Computed properties of KMgYN2 (P-4m2)

The formula and the starting structure were drawn at random, so another structure may well be more stable.

How was it computed?
The geometry is from PBEsol (VASP, 520 eV cutoff) under symmetry constraints. Single-point runs followed with the hybrid HSE06@PBE (GPAW) and revPBE+SOC (GPAW). Values from the machine-learned potential MACE-MPA-0 follow a separate relaxation.

Computing times, on virtual CPUs of a shared server
Method | k-points | One run
PBEsol (VASP) | 6×6×4 | not given
revPBE+SOC (GPAW) | 6×6×4 | 1.8 min on 2 CPUs
TPSS (VASP) | 6×6×4 | not given
HSE06@PBE (GPAW) | 4×4×2 | 83 s on 2 CPUs
MACE-MPA-0 | n/a | under 1 s on 1 CPU
One run is the wall time to compute the 5-atom cell from scratch, at fixed geometry with those k-points, plus any analysis of its bands, orbitals and charges, which differs between methods.

In PBEsol, the valence edge lies off the points of symmetry and was only roughly located, which at times puts the hole mass 10% or more off.

Where are the atoms?
The crystal is tetragonal (P-4m2). Its primitive cell in POSCAR format:
KMgYN2
1.0
4.1086 0 0
0 4.1086 0
0 0 6.2899
N Mg K Y
2 1 1 1
Direct
0 0.5 0.1394
0.5 0 0.8606
0 0 0
0 0 0.5
0.5 0.5 0

What does the calculation predict?
Property | Method and value
Band gap (eV) | PBEsol gives 1.09, HSE06@PBE gives 2.03, revPBE+SOC gives 1.22
Formation energy (eV/atom) | PBEsol gives −0.738, MACE-MPA-0 gives −0.615
Volume per atom (Å³) | PBEsol gives 21.24, MACE-MPA-0 gives 21.09
Mean static permittivity | PBEsol gives 13.1
Bulk modulus (GPa) | PBEsol gives 41, MACE-MPA-0 gives 43
Harmonic-mean electron mass (m_e) | PBEsol gives 0.320, revPBE+SOC gives 0.336
Harmonic-mean hole mass (m_e) | PBEsol gives 2.39
Long-wavelength refractive index | PBEsol gives 2.22
Shear modulus (GPa) | PBEsol gives 18, MACE-MPA-0 gives 21

In PBEsol the gap is indirect; the valence edge is mainly N p. G0W0@PBE in the program ABINIT has no result, as it failed a test of convergence.

What is known of its stability?
At 0 K, PBEsol finds no imaginary vibration at the zone centre, though MACE-MPA-0 finds it unstable, with imaginary vibration in a supercell of 40 atoms (down to 27i cm⁻¹).